Relaxed crystal structures

Ba3Au2Zn2Sb4 (P-3m1), relaxed in r2SCAN+rVV10:
{"group": "P-3m1", "cell": {"a": 4.702, "c": 17.201}, "sites": [["Ba", "1a", 0, 0, 0], ["Ba", "2c", 0, 0, 0.2749], ["Au", "2d", "1/3", "2/3", 0.1379], ["Zn", "2d", "1/3", "2/3", 0.5619], ["Sb", "2d", "1/3", "2/3", 0.4016], ["Sb", "2d", "1/3", "2/3", 0.8632]]}

BaZn2Si2 (I4/mmm), relaxed in r2SCAN+rVV10:
{"group": "I4/mmm", "cell": {"a": 4.477, "c": 10.055}, "sites": [["Ba", "2a", 0, 0, 0], ["Zn", "4d", 0, 0.5, 0.25], ["Si", "4e", 0, 0, 0.3792]]}

BaZn2Al2 (I4/mmm), relaxed in r2SCAN+rVV10:
{"group": "I4/mmm", "cell": {"a": 4.345, "c": 11.596}, "sites": [["Ba", "2a", 0, 0, 0], ["Al", "4d", 0, 0.5, 0.25], ["Zn", "4e", 0, 0, 0.3809]]}

BaZn2Ge2 (I4/mmm), relaxed in r2SCAN+rVV10:
{"group": "I4/mmm", "cell": {"a": 4.524, "c": 10.386}, "sites": [["Ba", "2a", 0, 0, 0], ["Zn", "4d", 0, 0.5, 0.25], ["Ge", "4e", 0, 0, 0.3763]]}

BaPt3Zn5 (Cmcm), relaxed in r2SCAN+rVV10:
{"group": "Cmcm", "cell": {"a": 4.147, "b": 12.928, "c": 12.529}, "sites": [["Ba", "4c", 0, 0.8327, 0.25], ["Zn", "8f", 0, 0.5548, 0.1505], ["Zn", "8f", 0, 0.1958, 0.0585], ["Zn", "4a", 0, 0, 0], ["Pt", "4c", 0, 0.115, 0.25], ["Pt", "8f", 0, 0.3877, 0.0407]]}

BaNi3Zn5 (Cmcm), relaxed in r2SCAN+rVV10:
{"group": "Cmcm", "cell": {"a": 4.002, "b": 12.157, "c": 12.225}, "sites": [["Ba", "4c", 0, 0.8395, 0.25], ["Zn", "8f", 0, 0.5629, 0.15], ["Zn", "8f", 0, 0.1991, 0.0559], ["Zn", "4a", 0, 0, 0], ["Ni", "4c", 0, 0.1206, 0.25], ["Ni", "8f", 0, 0.3953, 0.0362]]}

SrNi3Zn5 (Cmcm), no spin, relaxed in r2SCAN+rVV10:
{"group": "Cmcm", "cell": {"a": 3.961, "b": 12.113, "c": 12.023}, "sites": [["Sr", "4c", 0, 0.8364, 0.25], ["Zn", "8f", 0, 0.5588, 0.1499], ["Zn", "8f", 0, 0.1991, 0.059], ["Zn", "4a", 0, 0, 0], ["Ni", "4c", 0, 0.1189, 0.25], ["Ni", "8f", 0, 0.3928, 0.0382]]}

BaNi3Zn2Si3 (Cmcm), relaxed in r2SCAN+rVV10:
{"group": "Cmcm", "cell": {"a": 3.81, "b": 12.133, "c": 12.192}, "sites": [["Ba", "4c", 0, 0.8293, 0.25], ["Ni", "8f", 0, 0.5528, 0.1467], ["Zn", "8f", 0, 0.1916, 0.0686], ["Ni", "4a", 0, 0, 0], ["Si", "4c", 0, 0.094, 0.25], ["Si", "8f", 0, 0.3968, 0.0386]]}

BaPt4Zn4 (I4/m), no spin, relaxed in r2SCAN+rVV10:
{"group": "I4/m", "cell": {"a": 8.671, "c": 4.57}, "sites": [["Ba", "2b", 0, 0, 0.5], ["Pt", "8h", 0.3023, 0.1777, 0], ["Zn", "8h", 0.1047, 0.3976, 0]]}

PtZn (I4/mmm), no spin, relaxed in r2SCAN+rVV10:
{"group": "I4/mmm", "cell": {"a": 7.786, "c": 4.312}, "sites": [["Pt", "8h", 0.3254, 0.3254, 0], ["Zn", "8i", 0.2592, 0, 0]]}

BaPd3Zn5 (Cmcm), relaxed in r2SCAN+rVV10:
{"group": "Cmcm", "cell": {"a": 4.16, "b": 12.93, "c": 12.417}, "sites": [["Ba", "4c", 0, 0.8338, 0.25], ["Zn", "8f", 0, 0.5584, 0.1495], ["Zn", "8f", 0, 0.1955, 0.0539], ["Zn", "4a", 0, 0, 0], ["Pd", "4c", 0, 0.1182, 0.25], ["Pd", "8f", 0, 0.3892, 0.0428]]}

BaPt3ZnAl4 (Cmcm), relaxed in r2SCAN+rVV10:
{"group": "Cmcm", "cell": {"a": 4.183, "b": 12.96, "c": 12.578}, "sites": [["Ba", "4c", 0, 0.8283, 0.25], ["Al", "8f", 0, 0.5489, 0.1469], ["Al", "8f", 0, 0.1939, 0.06], ["Zn", "4a", 0, 0, 0], ["Pt", "4c", 0, 0.1063, 0.25], ["Pt", "8f", 0, 0.3831, 0.0352]]}

BaPt3ZnAl4 (Cmcm), relaxed in PBEsol:
{"group": "Cmcm", "cell": {"a": 4.162, "b": 12.98, "c": 12.572}, "sites": [["Ba", "4c", 0, 0.828, 0.25], ["Al", "8f", 0, 0.5479, 0.1469], ["Al", "8f", 0, 0.1941, 0.0611], ["Zn", "4a", 0, 0, 0], ["Pt", "4c", 0, 0.1065, 0.25], ["Pt", "8f", 0, 0.3828, 0.0352]]}

BaIr3ZnAl4 (Cmcm), relaxed in PBEsol:
{"group": "Cmcm", "cell": {"a": 4.046, "b": 13.106, "c": 12.422}, "sites": [["Ba", "4c", 0, 0.8347, 0.25], ["Al", "8f", 0, 0.5522, 0.1444], ["Al", "8f", 0, 0.1948, 0.0594], ["Zn", "4a", 0, 0, 0], ["Ir", "4c", 0, 0.1072, 0.25], ["Ir", "8f", 0, 0.3839, 0.0399]]}

BaPt3ZnSi4 (Cmcm), relaxed in PBEsol:
{"group": "Cmcm", "cell": {"a": 4.174, "b": 12.41, "c": 12.269}, "sites": [["Ba", "4c", 0, 0.8194, 0.25], ["Si", "8f", 0, 0.5344, 0.1537], ["Si", "8f", 0, 0.1918, 0.0684], ["Zn", "4a", 0, 0, 0], ["Pt", "4c", 0, 0.1006, 0.25], ["Pt", "8f", 0, 0.379, 0.025]]}

BaNi3ZnSi4 (Cmcm), no spin, relaxed in r2SCAN+rVV10:
{"group": "Cmcm", "cell": {"a": 3.941, "b": 11.877, "c": 11.811}, "sites": [["Ba", "4c", 0, 0.8261, 0.25], ["Si", "8f", 0, 0.5453, 0.1518], ["Si", "8f", 0, 0.1962, 0.0632], ["Zn", "4a", 0, 0, 0], ["Ni", "4c", 0, 0.1083, 0.25], ["Ni", "8f", 0, 0.385, 0.0259]]}

BaPt3Zn3Si2 (Cmcm), relaxed in PBEsol:
{"group": "Cmcm", "cell": {"a": 4.196, "b": 12.857, "c": 12.108}, "sites": [["Ba", "4c", 0, 0.8157, 0.25], ["Si", "8f", 0, 0.5477, 0.1497], ["Zn", "8f", 0, 0.1974, 0.0565], ["Zn", "4a", 0, 0, 0], ["Pt", "4c", 0, 0.0875, 0.25], ["Pt", "8f", 0, 0.3916, 0.039]]}

BaPt3ZnSi4 (Cmcm), relaxed in r2SCAN+rVV10:
{"group": "Cmcm", "cell": {"a": 4.195, "b": 12.419, "c": 12.248}, "sites": [["Ba", "4c", 0, 0.8197, 0.25], ["Si", "8f", 0, 0.5345, 0.1543], ["Si", "8f", 0, 0.192, 0.0671], ["Zn", "4a", 0, 0, 0], ["Pt", "4c", 0, 0.1012, 0.25], ["Pt", "8f", 0, 0.3794, 0.0247]]}

BaPd3ZnSi4 (Cmcm), relaxed in r2SCAN+rVV10:
{"group": "Cmcm", "cell": {"a": 4.194, "b": 12.407, "c": 12.297}, "sites": [["Ba", "4c", 0, 0.8228, 0.25], ["Si", "8f", 0, 0.5393, 0.1551], ["Si", "8f", 0, 0.1926, 0.0652], ["Zn", "4a", 0, 0, 0], ["Pd", "4c", 0, 0.1071, 0.25], ["Pd", "8f", 0, 0.3827, 0.0271]]}
